Relaxed surfaces of FeVO4 (P-1)

Miller indices refer to the conventional cell with roughly a = 6.7 Å, b = 8.1 Å, c = 9.4 Å, alpha = 96.7°, beta = 106.6°, gamma = 101.5°. A slab's termination, or an adsorbate's site, needn't be the most stable one. Unless it was free, the lattice is the bulk crystal's, which may come from another functional.

A (01-1) slab (12 Fe, 48 O and 12 V atoms), relaxed in r2SCAN+U:
72
Lattice="6.7146 0 0 -2.444 10.7948 0 0 0 26.1471" pbc="T T F"
O -0.121 4.199 7.302
O 2.872 8.599 7.435
O 3.671 0.139 7.452
O 1.823 2.263 7.549
O 2.872 4.885 7.516
O 6.603 0.245 7.711
Fe 4.837 4.581 7.836
V 1.438 3.81 7.996
O 4.869 6.489 7.973
V 2.68 10.216 8.045
Fe 1.812 0.298 8.054
Fe 2.822 6.869 8.099
O 0.9 6.79 8.223
O -0.667 9.093 8.315
V -0.546 7.488 8.739
O 4.704 3.489 9.308
O 1.31 3.844 9.675
O 2.451 10.107 9.719
O 1.939 0.765 9.91
O 3.124 6.853 9.966
O -0.648 7.313 10.437
V 4.778 3.242 11.005
O 5.027 1.631 11.358
V 1.587 0.531 11.526
Fe 1.409 3.9 11.635
O -0.631 4.282 11.644
V 2.765 6.947 11.597
Fe 2.559 10.448 11.58
O 3.336 3.795 11.655
O -2.188 10.323 11.683
O 1.364 5.892 11.851
Fe -0.636 6.208 11.951
O 2.337 8.495 11.955
O 1.249 2.078 12.278
O 0.586 10.604 12.256
O 4.215 6.444 12.465
O 2.702 10.578 13.68
O 1.397 4.15 13.867
O -0.384 6.419 13.89
Fe 3.282 0.02 14.194
O 4.58 8.528 14.191
O 1.282 0.335 14.295
O 3.277 1.946 14.502
Fe 1.237 2.327 14.511
O 6.025 2.432 14.491
O 2.391 6.699 14.463
V 4.152 10.076 14.548
V 1.059 5.697 14.62
Fe 4.358 6.575 14.565
O 4.334 4.597 14.787
V 4.582 2.986 15.14
O 0.851 9.71 15.707
O 0.707 5.464 16.236
O 3.792 10.17 16.179
O 4.466 6.916 16.426
O 1.336 2.384 16.471
O 4.657 2.74 16.838
V 0.748 9.535 17.406
O 0.869 7.93 17.831
O -0.698 10.233 17.922
Fe 4.094 10.154 18.046
V 1.208 2.418 18.15
Fe 0.834 5.93 18.091
V 4.237 6.807 18.101
O 2.047 10.534 18.172
Fe 4.524 1.647 18.309
O 2.758 5.983 18.435
O -0.225 1.343 18.629
O 0.824 3.965 18.596
O -1.025 6.089 18.694
O 4.045 8.424 18.71
O 2.767 2.03 18.844
